Relaxed structures from a DFT study of atomic O adsorbed on diamond(111), with one H on each top C atom

They can include metastable forms and reference structures, such as a clean host or a free molecule. Learned potentials proposed many of the starting structures, and made any amorphous part.

A slab (C96H32O), relaxed in r2SCAN+rVV10 with the first 48 atoms held:
129
Lattice="10.0616 0 0 -5.0308 8.7136 0 0 0 24" pbc="T T F"
H 1.258 0.726 5
H 3.773 0.726 5
H 6.288 0.726 5
H 8.804 0.726 5
H 0 2.905 5
H 2.515 2.905 5
H 5.031 2.905 5
H 7.546 2.905 5
H -1.258 5.083 5
H 1.258 5.083 5
H 3.773 5.083 5
H 6.288 5.083 5
H -2.515 7.261 5
H 0 7.261 5
H 2.515 7.261 5
H 5.031 7.261 5
C 1.258 0.726 6.101
C 3.773 0.726 6.101
C 6.288 0.726 6.101
C 8.804 0.726 6.101
C 0 2.905 6.101
C 2.515 2.905 6.101
C 5.031 2.905 6.101
C 7.546 2.905 6.101
C -1.258 5.083 6.101
C 1.258 5.083 6.101
C 3.773 5.083 6.101
C 6.288 5.083 6.101
C -2.515 7.261 6.101
C 0 7.261 6.101
C 2.515 7.261 6.101
C 5.031 7.261 6.101
C 0 0 6.615
C 2.515 0 6.615
C 5.031 0 6.615
C 7.546 0 6.615
C -1.258 2.178 6.615
C 1.258 2.178 6.615
C 3.773 2.178 6.615
C 6.288 2.178 6.615
C -2.515 4.357 6.615
C 0 4.357 6.615
C 2.515 4.357 6.615
C 5.031 4.357 6.615
C -3.773 6.535 6.615
C -1.258 6.535 6.615
C 1.258 6.535 6.615
C 3.773 6.535 6.615
C -0.001 -0.001 8.155
C 2.515 0 8.156
C 5.03 0 8.155
C 7.546 0 8.155
C -1.259 2.178 8.155
C 1.257 2.178 8.156
C 3.773 2.178 8.156
C 6.288 2.178 8.155
C -2.516 4.357 8.155
C 0 4.357 8.156
C 2.515 4.357 8.156
C 5.03 4.357 8.156
C -3.773 6.535 8.155
C -1.258 6.535 8.155
C 1.258 6.535 8.155
C 3.773 6.535 8.155
C -0.001 1.452 8.667
C 2.515 1.454 8.67
C 5.031 1.452 8.668
C 7.545 1.452 8.667
C -1.258 3.631 8.666
C 1.259 3.63 8.67
C 3.771 3.63 8.67
C 6.288 3.631 8.667
C -2.516 5.809 8.667
C -0.001 5.809 8.667
C 2.515 5.809 8.668
C 5.031 5.809 8.667
C -3.773 7.987 8.666
C -1.258 7.987 8.667
C 1.257 7.987 8.668
C 3.772 7.987 8.667
C 2.517 1.45 10.22
C -0.002 1.451 10.214
C 5.031 1.452 10.215
C 7.545 1.452 10.214
C -1.26 3.632 10.213
C 1.256 3.634 10.22
C 3.776 3.632 10.219
C 6.287 3.631 10.213
C -2.516 5.809 10.214
C 0 5.81 10.213
C 2.515 5.81 10.215
C 5.03 5.809 10.213
C -3.774 7.985 10.213
C -1.258 7.987 10.213
C 1.257 7.987 10.215
C 3.772 7.987 10.214
C 1.255 0.723 10.7
C 3.776 0.723 10.705
C 6.288 0.726 10.702
C 8.802 0.725 10.701
C -0.005 2.904 10.7
C 2.519 2.907 10.721
C 5.034 2.903 10.706
C 7.545 2.905 10.7
C -1.258 5.084 10.701
C 1.256 5.087 10.705
C 3.773 5.087 10.706
C 6.288 5.083 10.701
C -2.515 7.261 10.701
C -0.001 7.261 10.701
C 2.515 7.261 10.702
C 5.03 7.26 10.701
H 1.244 0.694 11.805
H 3.781 0.721 11.805
H 6.287 0.727 11.806
H 8.801 0.725 11.805
H -0.037 2.908 11.805
H 5.037 2.904 11.805
H 7.544 2.906 11.805
H -1.258 5.083 11.805
H 1.257 5.093 11.805
H 3.775 5.089 11.805
H 6.286 5.082 11.805
H -2.516 7.262 11.805
H -0.002 7.261 11.805
H 2.515 7.26 11.806
H 5.031 7.259 11.805
O 2.593 2.949 12.154
H 1.806 2.522 12.506

A slab (C96H32O, net moment 1.4 μB), relaxed in r2SCAN+rVV10 with the first 48 atoms held:
129
Lattice="10.0616 0 0 -5.0308 8.7136 0 0 0 24" pbc="T T F"
H 1.258 0.726 5
H 3.773 0.726 5
H 6.288 0.726 5
H 8.804 0.726 5
H 0 2.905 5
H 2.515 2.905 5
H 5.031 2.905 5
H 7.546 2.905 5
H -1.258 5.083 5
H 1.258 5.083 5
H 3.773 5.083 5
H 6.288 5.083 5
H -2.515 7.261 5
H 0 7.261 5
H 2.515 7.261 5
H 5.031 7.261 5
C 1.258 0.726 6.101
C 3.773 0.726 6.101
C 6.288 0.726 6.101
C 8.804 0.726 6.101
C 0 2.905 6.101
C 2.515 2.905 6.101
C 5.031 2.905 6.101
C 7.546 2.905 6.101
C -1.258 5.083 6.101
C 1.258 5.083 6.101
C 3.773 5.083 6.101
C 6.288 5.083 6.101
C -2.515 7.261 6.101
C 0 7.261 6.101
C 2.515 7.261 6.101
C 5.031 7.261 6.101
C 0 0 6.615
C 2.515 0 6.615
C 5.031 0 6.615
C 7.546 0 6.615
C -1.258 2.178 6.615
C 1.258 2.178 6.615
C 3.773 2.178 6.615
C 6.288 2.178 6.615
C -2.515 4.357 6.615
C 0 4.357 6.615
C 2.515 4.357 6.615
C 5.031 4.357 6.615
C -3.773 6.535 6.615
C -1.258 6.535 6.615
C 1.258 6.535 6.615
C 3.773 6.535 6.615
C 0.001 -0.001 8.154
C 2.516 -0.001 8.155
C 5.032 -0.001 8.155
C 7.547 -0.001 8.155
C -1.257 2.178 8.155
C 1.259 2.178 8.155
C 3.774 2.178 8.155
C 6.289 2.178 8.155
C -2.514 4.356 8.154
C 0.001 4.356 8.155
C 2.516 4.356 8.155
C 5.032 4.356 8.154
C -3.772 6.535 8.154
C -1.257 6.535 8.154
C 1.259 6.535 8.155
C 3.774 6.535 8.154
C -0.002 1.453 8.67
C 2.514 1.453 8.67
C 5.029 1.453 8.67
C 7.545 1.453 8.67
C -1.259 3.632 8.67
C 1.256 3.631 8.669
C 3.772 3.632 8.669
C 6.287 3.632 8.669
C -2.517 5.81 8.668
C -0.002 5.81 8.67
C 2.514 5.81 8.67
C 5.029 5.81 8.669
C -3.775 7.988 8.669
C -1.26 7.988 8.669
C 1.256 7.988 8.67
C 3.771 7.988 8.67
C 0 1.452 10.215
C 2.515 1.452 10.215
C 5.03 1.452 10.215
C 7.546 1.453 10.215
C -1.259 3.632 10.215
C 1.257 3.631 10.215
C 3.773 3.631 10.215
C 6.288 3.632 10.215
C -2.516 5.809 10.212
C -0.002 5.809 10.215
C 2.515 5.809 10.216
C 5.031 5.81 10.214
C -3.774 7.987 10.214
C -1.259 7.987 10.215
C 1.257 7.987 10.215
C 3.774 7.987 10.215
C 1.256 0.726 10.704
C 3.771 0.727 10.704
C 6.287 0.727 10.704
C 8.802 0.727 10.704
C -0.003 2.906 10.704
C 2.513 2.906 10.704
C 5.029 2.906 10.704
C 7.544 2.906 10.705
C -1.261 5.085 10.706
C 1.255 5.084 10.704
C 3.772 5.085 10.705
C 6.287 5.085 10.702
C -2.518 7.262 10.701
C -0.003 7.262 10.705
C 2.514 7.263 10.704
C 5.029 7.262 10.706
H 1.256 0.72 11.807
H 3.77 0.725 11.807
H 6.287 0.727 11.806
H 8.803 0.726 11.806
H -0.003 2.907 11.806
H 2.513 2.905 11.806
H 5.03 2.908 11.806
H 7.543 2.91 11.807
H -1.274 5.092 11.807
H 1.254 5.084 11.806
H 3.777 5.087 11.807
H 6.292 5.096 11.807
H -2.524 7.251 11.807
H -0.007 7.261 11.807
H 2.515 7.262 11.807
H 5.041 7.255 11.807
O -3.252 6.24 13.448
